Trigonal Na2TeF6 from first principles

Na2TeF6 was built from Li2TeF6 (P-31m; itself a constructed crystal) by rearranging the Li and Te atoms into a pattern of space group P312, then replacing Li by Na.

Method
PBEsol: plane-wave DFT (VASP), gave the structure
HSE06: hybrid DFT (VASP), at the PBEsol geometry
SevenNet-l3i5: machine-learned potential, relaxed for itself

Computing times, on virtual CPUs of a shared Intel Xeon server
Method | k-points | One run
PBEsol (VASP) | 6×6×6 | 1.8 min on 1 CPU
r2SCAN (VASP) | 6×6×6 | 5.3 min on 2 CPUs
TASK (VASP) | 6×6×6 | 6.8 min on 1 CPU
DD-r2SCANH (VASP) | 3×3×3 | 1.9 min on 8 CPUs
HSE06 (VASP) | 3×3×3 | 82 s on 8 CPUs
SevenNet-l3i5 | n/a | under 1 s on 1 CPU
One run is the wall time to compute the 9-atom cell from scratch, at fixed geometry with those k-points, plus any analysis of its bands, orbitals and charges, which differs between methods. One run of DD-r2SCANH (VASP) leaves out the run for its permittivity.

A machine-learned potential finds that this structure, once disturbed, distorts and gains at least 17 meV per atom. Spin-orbit coupling is left out of the properties listed below, though the crystal holds Te.

Structure
The crystal is trigonal (P312). Its primitive cell in fractional coordinates:
a, b, c = 5.78, 5.781, 4.776 Å; α, β, γ = 90°, 90°, 120°
Na 0.3333 0.6667 0
Na 0 0 0.5
Te 0.6667 0.3333 0
F 0.362 0.0285 0.2331
F 0.6665 0.0285 0.7669
F 0.9715 0.3335 0.2331
F 0.9715 0.638 0.7669
F 0.6665 0.638 0.2331
F 0.362 0.3335 0.7669

Properties
Method | Band gap (eV) | Formation energy (eV/atom) | Volume per atom (Å³) | Bulk modulus (GPa)
PBEsol | 3.73 | −2.422 | 15.36 | 27
HSE06 | 4.97 | n/a | n/a | n/a
SevenNet-l3i5 | n/a | −2.464 | 15.93 | 26

In PBEsol the gap is indirect; the valence edge is mainly F p and Te s; the conduction edge is mainly Te p and F p. In Quantum ESPRESSO, PBEsol gives a volume per atom of 15.72 Å³. The hybrid DD-r2SCANH in the program VASP disagrees on the band gap, giving 7.38 eV. LDA in the program GPAW disagrees on the volume per atom, giving 13.94 Å³.

Stability
At 0 K, PBEsol finds it unstable, with imaginary vibration at the zone centre (down to 102i cm⁻¹).